Relaxed structures from a DFT study of SO2 adsorbed on Ir(111), with a quarter layer of O in fcc hollows (2×2)

They can include metastable forms and reference structures, such as a clean host or a free molecule. Learned potentials proposed many of the starting structures, and made any amorphous part.

A slab (Ir64O6S), relaxed in rev-vdW-DF2 with the first 32 atoms held:
71
Lattice="10.9141 0 0 -5.4571 9.4519 0 0 0 25.1625" pbc="T T F"
Ir 0 1.575 5.032
Ir 2.729 1.575 5.032
Ir 5.457 1.575 5.032
Ir 8.186 1.575 5.032
Ir -1.364 3.938 5.032
Ir 1.364 3.938 5.032
Ir 4.092 3.938 5.032
Ir 6.821 3.938 5.032
Ir -2.729 6.302 5.032
Ir 0 6.302 5.032
Ir 2.729 6.302 5.032
Ir 5.457 6.302 5.032
Ir -4.092 8.664 5.032
Ir -1.364 8.664 5.032
Ir 1.364 8.664 5.032
Ir 4.092 8.664 5.032
Ir 1.364 0.788 7.26
Ir 4.092 0.788 7.26
Ir 6.821 0.788 7.26
Ir 9.55 0.788 7.26
Ir 0 3.15 7.26
Ir 2.729 3.15 7.26
Ir 5.457 3.15 7.26
Ir 8.186 3.15 7.26
Ir -1.364 5.514 7.26
Ir 1.364 5.514 7.26
Ir 4.092 5.514 7.26
Ir 6.821 5.514 7.26
Ir -2.729 7.877 7.26
Ir 0 7.877 7.26
Ir 2.729 7.877 7.26
Ir 5.457 7.877 7.26
Ir -1.359 2.364 9.441
Ir 4.095 2.363 9.44
Ir 0.001 4.724 9.446
Ir 2.733 4.724 9.443
Ir 1.366 7.088 9.439
Ir 0 9.444 9.432
Ir 2.738 9.445 9.435
Ir 1.368 2.363 9.465
Ir 6.824 2.351 9.461
Ir -2.721 4.743 9.462
Ir 5.453 4.74 9.467
Ir -4.091 7.095 9.49
Ir -1.366 7.086 9.488
Ir 4.098 7.087 9.489
Ir -5.441 9.443 9.462
Ir -2.739 9.444 9.466
Ir -1.391 3.947 11.633
Ir 4.119 3.943 11.63
Ir 6.821 3.895 11.614
Ir 1.366 8.665 11.634
Ir 0.043 1.622 11.701
Ir 2.682 1.621 11.706
Ir 5.498 1.585 11.702
Ir 8.142 1.594 11.704
Ir 1.365 3.889 11.709
Ir -2.697 6.285 11.675
Ir -0.016 6.323 11.698
Ir 2.747 6.323 11.692
Ir 5.431 6.282 11.671
Ir -1.32 8.644 11.675
Ir 4.052 8.64 11.677
Ir -4.089 8.668 11.671
O 9.565 0.8 12.946
O 4.078 0.8 12.951
O 1.368 5.495 12.962
O -4.099 8.518 13.741
O -2.857 6.372 13.759
O 5.58 6.368 13.757
S 6.817 7.091 14.371

A slab (Ir64O6S), relaxed in vdW-DF2 with the first 32 atoms held:
71
Lattice="11.2731 0 0 -5.6365 9.7628 0 0 0 25.99" pbc="T T F"
Ir 0 1.627 5.198
Ir 2.818 1.627 5.198
Ir 5.637 1.627 5.198
Ir 8.455 1.627 5.198
Ir -1.409 4.068 5.198
Ir 1.409 4.068 5.198
Ir 4.227 4.068 5.198
Ir 7.045 4.068 5.198
Ir -2.818 6.509 5.198
Ir 0 6.509 5.198
Ir 2.818 6.509 5.198
Ir 5.637 6.509 5.198
Ir -4.227 8.949 5.198
Ir -1.409 8.949 5.198
Ir 1.409 8.949 5.198
Ir 4.227 8.949 5.198
Ir 1.409 0.814 7.499
Ir 4.227 0.814 7.499
Ir 7.045 0.814 7.499
Ir 9.864 0.814 7.499
Ir 0 3.254 7.499
Ir 2.818 3.254 7.499
Ir 5.637 3.254 7.499
Ir 8.455 3.254 7.499
Ir -1.409 5.695 7.499
Ir 1.409 5.695 7.499
Ir 4.227 5.695 7.499
Ir 7.045 5.695 7.499
Ir -2.818 8.136 7.499
Ir 0 8.136 7.499
Ir 2.818 8.136 7.499
Ir 5.637 8.136 7.499
Ir -1.405 2.441 9.742
Ir 4.226 2.439 9.741
Ir 0.001 4.881 9.746
Ir 2.821 4.88 9.741
Ir 1.408 7.322 9.739
Ir -0.004 9.751 9.732
Ir 2.83 9.754 9.738
Ir 1.408 2.445 9.773
Ir 7.044 2.425 9.763
Ir -2.809 4.904 9.763
Ir 5.628 4.903 9.769
Ir -4.229 7.334 9.79
Ir -1.416 7.321 9.796
Ir 4.229 7.321 9.793
Ir -5.619 9.754 9.769
Ir -2.833 9.758 9.776
Ir 7.041 4.025 11.987
Ir -1.444 4.08 12.004
Ir 4.258 4.075 12.003
Ir -4.224 8.958 12.045
Ir 1.411 8.955 12.008
Ir 0.086 1.712 12.113
Ir 2.722 1.712 12.116
Ir 5.721 1.67 12.109
Ir 8.354 1.686 12.112
Ir 1.407 3.992 12.117
Ir -2.781 6.491 12.055
Ir 5.597 6.487 12.052
Ir -0.06 6.561 12.105
Ir 2.872 6.555 12.098
Ir -1.356 8.879 12.073
Ir 4.176 8.867 12.077
O 9.876 0.828 13.246
O 4.202 0.834 13.264
O 1.407 5.686 13.299
O -2.983 6.591 14.204
O 5.782 6.588 14.201
O -4.239 8.769 14.176
S 7.035 7.323 14.819
